Relaxed surfaces of TaFeSi2 (Immm)

Miller indices refer to the conventional cell with roughly a = 5.1 Å, b = 7.6 Å, c = 16.4 Å. A slab's termination, or an adsorbate's site, needn't be the most stable one. Unless it was free, the lattice is the bulk crystal's, which may come from another functional.

A (110) slab (18 Fe, 36 Si and 18 Ta atoms), relaxed in RPBE with the first 35 atoms held:
72
Lattice="9.152 0 0 -4.576 8.2763 0 0 0 26.9377" pbc="T T F"
Si 4.161 3.53 6.221
Si -0.415 4.747 6.221
Fe 6.497 4.106 6.29
Fe 1.921 4.171 6.29
Si 0.677 2.25 6.77
Si 5.253 6.026 6.77
Si 3.584 0 7.008
Si 8.011 0 7.171
Fe 1.18 0 7.328
Ta 5.699 1.603 7.333
Ta 1.123 6.673 7.333
Si -1.663 3.324 8.234
Si 2.913 4.953 8.234
Ta 2.849 2.3 8.287
Fe 0.572 4.083 8.347
Fe 5.148 4.194 8.347
Ta -1.727 5.976 8.287
Fe 4.429 0 9.35
Si 6.773 0 9.307
Si 2.109 0 9.399
Ta -0.098 1.562 9.415
Ta 4.478 6.714 9.415
Si 5.017 2.274 9.778
Si 0.441 6.003 9.778
Si 1.415 3.516 10.43
Fe -0.873 4.138 10.43
Fe 3.703 4.138 10.43
Si 5.991 4.76 10.43
Si 6.964 2.274 11.081
Si 2.388 6.003 11.081
Si 0.736 0 11.444
Ta 2.932 1.556 11.445
Ta -1.644 6.721 11.445
Si 5.252 0 11.534
Fe 7.56 0 11.48
Ta 0.009 2.328 12.543
Ta 4.585 5.948 12.543
Si 4.575 3.339 12.553
Fe 2.286 4.149 12.573
Fe 6.862 4.127 12.573
Si -0.001 4.938 12.553
Fe 1.633 0 13.57
Si 3.923 0 13.559
Si 8.428 0 13.624
Ta 6.241 1.568 13.654
Ta 1.665 6.709 13.654
Si 2.206 2.278 14.005
Si -2.37 5.998 14.005
Si -1.414 3.541 14.727
Fe 0.861 4.12 14.714
Fe 5.437 4.156 14.714
Si 3.162 4.736 14.727
Si 4.181 2.292 15.269
Si -0.395 5.984 15.269
Ta 0.133 1.553 15.588
Ta 4.709 6.723 15.588
Si 2.373 0 15.734
Fe 4.764 0 15.699
Si 7.083 0 15.667
Ta 6.376 2.264 16.75
Ta 1.8 6.013 16.75
Si 1.625 3.401 16.933
Fe 3.96 4.078 16.942
Fe -0.616 4.198 16.942
Si 6.2 4.875 16.933
Ta 3.463 1.5 17.605
Ta -1.113 6.776 17.605
Fe 8.022 0 17.733
Si 1.155 0 17.944
Si 5.595 0 18.057
Si -0.407 2.186 18.158
Si 4.169 6.09 18.158

A (110) slab (18 Fe, 36 Si and 18 Ta atoms), relaxed in RPBE with the first 37 atoms held:
72
Lattice="9.152 0 0 -4.576 8.2763 0 0 0 26.9377" pbc="T T F"
Si -0.424 2.195 6.29
Si 4.152 6.081 6.29
Si 5.586 0 6.39
Si 1.148 0 6.496
Fe 8.013 0 6.707
Ta 3.456 1.505 6.842
Ta -1.119 6.771 6.842
Si 1.624 3.404 7.544
Fe 3.957 4.086 7.536
Fe -0.619 4.19 7.536
Si 6.2 4.872 7.544
Ta 6.367 2.267 7.706
Ta 1.791 6.01 7.706
Si 2.364 0 8.695
Fe 4.752 0 8.746
Si 7.069 0 8.769
Ta 0.12 1.557 8.846
Ta 4.696 6.719 8.846
Si 4.17 2.295 9.185
Si -0.406 5.981 9.185
Si -1.415 3.516 9.778
Fe 0.873 4.138 9.778
Fe 5.449 4.138 9.778
Si 3.161 4.76 9.778
Si 2.188 2.274 10.43
Si -2.388 6.003 10.43
Fe 1.591 0 10.829
Si 8.416 0 10.793
Ta 6.22 1.556 10.793
Ta 1.644 6.721 10.793
Si 3.9 0 10.882
Ta 0 2.317 11.893
Si 4.576 3.341 11.893
Fe -2.288 4.138 11.893
Fe 2.288 4.138 11.893
Si 0 4.935 11.893
Ta 4.576 5.959 11.893
Si 5.242 0 12.93
Si 0.737 0 13.006
Fe 7.551 0 12.952
Ta 2.932 1.555 13.004
Ta -1.644 6.722 13.004
Si 6.96 2.271 13.357
Si 2.385 6.005 13.357
Si 1.41 3.506 13.996
Fe -0.911 4.138 14.035
Fe 3.665 4.139 14.035
Si 5.986 4.77 13.996
Si 5.003 2.294 14.636
Si 0.427 5.983 14.636
Si 2.104 0 15.048
Ta -0.105 1.563 15.025
Ta 4.471 6.714 15.025
Fe 4.423 0 15.098
Si 6.768 0 15.128
Fe 0.575 4.083 16.083
Fe 5.151 4.194 16.083
Ta 2.849 2.3 16.156
Si -1.663 3.321 16.218
Si 2.913 4.955 16.218
Ta -1.727 5.976 16.156
Fe 1.169 0 17.115
Ta 5.686 1.603 17.093
Ta 1.11 6.673 17.093
Si 8 0 17.268
Si 3.575 0 17.438
Si 0.672 2.251 17.667
Si 5.248 6.025 17.667
Si 4.16 3.533 18.215
Fe 6.493 4.109 18.15
Fe 1.917 4.168 18.15
Si -0.416 4.744 18.215

A (110) slab with CO added as an adsorbate (1 C, 18 Fe, 1 O, 36 Si and 18 Ta atoms), relaxed in RPBE with the first 37 atoms held:
74
Lattice="9.152 0 0 -4.576 8.2763 0 0 0 26.9377" pbc="T T F"
Si -0.424 2.195 6.29
Si 4.152 6.081 6.29
Si 5.586 0 6.39
Si 1.148 0 6.496
Fe 8.013 0 6.707
Ta 3.456 1.505 6.842
Ta -1.119 6.771 6.842
Si 1.624 3.404 7.544
Fe 3.957 4.086 7.536
Fe -0.619 4.19 7.536
Si 6.2 4.872 7.544
Ta 6.367 2.267 7.706
Ta 1.791 6.01 7.706
Si 2.364 0 8.695
Fe 4.752 0 8.746
Si 7.069 0 8.769
Ta 0.12 1.557 8.846
Ta 4.696 6.719 8.846
Si 4.17 2.295 9.185
Si -0.406 5.981 9.185
Si -1.415 3.516 9.778
Fe 0.873 4.138 9.778
Fe 5.449 4.138 9.778
Si 3.161 4.76 9.778
Si 2.188 2.274 10.43
Si -2.388 6.003 10.43
Fe 1.591 0 10.829
Si 8.416 0 10.793
Ta 6.22 1.556 10.793
Ta 1.644 6.721 10.793
Si 3.9 0 10.882
Ta 0 2.317 11.893
Si 4.576 3.341 11.893
Fe -2.288 4.138 11.893
Fe 2.288 4.138 11.893
Si 0 4.935 11.893
Ta 4.576 5.959 11.893
Si 0.664 8.274 12.934
Si 0.734 0 13.007
Ta 2.935 1.555 13.001
Ta -1.641 6.723 13
Fe 2.973 8.275 12.954
Si 6.961 2.272 13.359
Si 2.382 6.006 13.36
Si 1.416 3.506 13.994
Fe -0.905 4.133 14.026
Fe 3.677 4.147 14.032
Si 5.991 4.776 13.989
Si 5.004 2.294 14.633
Si 0.425 5.982 14.638
Si 2.103 0 15.047
Ta -0.109 1.568 15.025
Ta 4.459 6.713 15.032
Fe 4.424 0.005 15.108
Si 6.764 0.009 15.133
Ta 2.85 2.296 16.145
Fe 0.577 4.068 16.076
Fe 5.162 4.202 16.076
Ta -1.735 5.981 16.143
Si -1.685 3.33 16.226
Si 2.901 4.94 16.237
Ta 5.674 1.598 17.105
Ta 1.103 6.658 17.101
Fe -3.414 8.275 17.109
Si 3.418 8.254 17.269
Si -1.008 8.273 17.445
Si 0.697 2.232 17.668
Si 5.288 6.051 17.688
Si 4.12 3.583 18.174
Fe 6.429 4.107 18.239
Fe 1.852 4.161 18.185
Si -0.461 4.73 18.163
C 6.703 3.805 19.972
O 6.856 3.615 21.113
